Relaxed structures: P-3m1 MgI2(0001) on P-3m1 SrMg2Bi2(0001)

4 cells of MgI2(0001) on 3 of SrMg2Bi2(0001), with [2-1-10] along [1-100]; the film is strained by −0.1% and −0.1% in the plane and +0.2% along its normal. The learned potential PET-MAD placed the film on the substrate, for up to three pairs of terminations. DFT then relaxed up to 6 Å on each side of the interface, with the rest of the substrate held and the rest of the film rigid, and the same atoms of each slab alone.

The interface (18 Bi, 24 I, 30 Mg and 9 Sr atoms), relaxed in r2SCAN+rVV10:
81
Lattice="0 8.3066 0 -7.1937 -4.1533 0 0 0 56" pbc="T T F"
Mg -4.798 -2.765 7.171
Mg -2.4 1.388 7.171
Mg -0.003 5.541 7.171
Bi -2.398 -1.383 7.743
Bi -4.796 2.771 7.743
Bi 0 2.771 7.743
Sr -7.19 -4.151 9.872
Sr -4.792 0.002 9.872
Sr -2.394 4.156 9.872
Bi -4.796 -2.769 11.902
Bi -2.398 1.384 11.902
Bi 0 5.538 11.902
Mg -2.398 -1.384 12.862
Mg -4.796 2.769 12.862
Mg 0 2.769 12.862
Mg -4.796 -2.769 14.852
Mg -2.398 1.384 14.852
Mg 0 5.538 14.852
Bi -2.398 -1.384 15.813
Bi -4.796 2.769 15.813
Bi 0 2.769 15.813
Sr -4.796 0 17.827
Sr 0 0 17.827
Sr -2.398 4.153 17.827
Bi -4.796 -2.769 19.84
Bi -2.398 1.384 19.84
Bi 0 5.538 19.84
Mg -2.398 -1.384 20.801
Mg -4.796 2.769 20.801
Mg 0 2.769 20.801
Mg -4.796 -2.769 22.791
Mg -2.398 1.384 22.791
Mg 0 5.538 22.791
Bi -2.398 -1.384 23.752
Bi -4.796 2.769 23.752
Bi 0 2.769 23.752
Sr -4.79 -0.002 25.743
Sr -2.395 4.16 25.75
Sr -0.007 8.301 25.752
Bi -4.783 -2.753 27.865
Bi -2.406 1.369 27.872
Bi -0.003 5.537 27.878
Mg -4.794 2.772 28.458
Mg -0.003 2.764 28.464
Mg -2.385 6.918 28.565
I -5.38 0.613 31.905
I -1.785 2.728 31.921
I -5.414 4.744 31.944
I -1.823 6.854 31.887
Mg -6.598 -1.452 33.598
Mg -3.006 0.631 33.571
Mg -6.574 2.689 33.588
Mg -3.01 4.769 33.592
I -0.614 0.615 35.245
I -4.199 -1.456 35.252
I -4.183 2.691 35.267
I -0.598 4.795 35.251
I -5.396 0.62 38.792
I -1.799 2.697 38.792
I -5.396 4.774 38.792
I -1.799 6.85 38.792
Mg -6.595 -1.456 40.462
Mg -2.998 0.62 40.462
Mg -6.595 2.697 40.462
Mg -2.998 4.774 40.462
I -4.197 -1.456 42.132
I -0.6 0.62 42.132
I -4.197 2.697 42.132
I -0.6 4.774 42.132
I -5.399 0.614 45.656
I -1.802 2.691 45.656
I -5.399 4.767 45.656
I -1.802 6.844 45.656
Mg -6.599 -1.463 47.317
Mg -3.002 0.614 47.317
Mg -6.599 2.69 47.317
Mg -3.002 4.767 47.317
I -4.2 -1.461 48.972
I -0.604 0.615 48.972
I -4.2 2.692 48.972
I -0.604 4.769 48.972

The strained slab of P-3m1 MgI2(0001) alone (24 I and 12 Mg atoms), relaxed in r2SCAN+rVV10:
36
Lattice="0 8.3066 0 -7.1937 -4.1533 0 0 0 30.24" pbc="T T F"
I -5.398 0.613 6.608
I -1.8 2.693 6.61
I -5.396 4.766 6.608
I -1.8 6.844 6.61
Mg -6.595 -1.46 8.267
Mg -2.998 0.618 8.271
Mg -6.595 2.692 8.271
Mg -2.999 4.771 8.271
I -4.198 -1.461 9.934
I -0.599 0.613 9.929
I -4.197 2.693 9.932
I -0.601 4.769 9.931
I -5.396 0.618 13.453
I -1.799 2.694 13.453
I -5.396 4.771 13.453
I -1.799 6.848 13.453
Mg -6.595 -1.459 15.122
Mg -2.998 0.618 15.122
Mg -6.595 2.694 15.122
Mg -2.998 4.771 15.122
I -4.197 -1.459 16.792
I -0.601 0.618 16.792
I -4.197 2.694 16.792
I -0.601 4.771 16.792
I -5.4 0.612 20.316
I -1.803 2.688 20.316
I -5.4 4.765 20.316
I -1.803 6.841 20.316
Mg -6.599 -1.466 21.978
Mg -3.002 0.611 21.978
Mg -6.599 2.688 21.978
Mg -3.002 4.764 21.978
I -4.201 -1.464 23.633
I -0.604 0.613 23.633
I -4.201 2.689 23.633
I -0.604 4.766 23.633
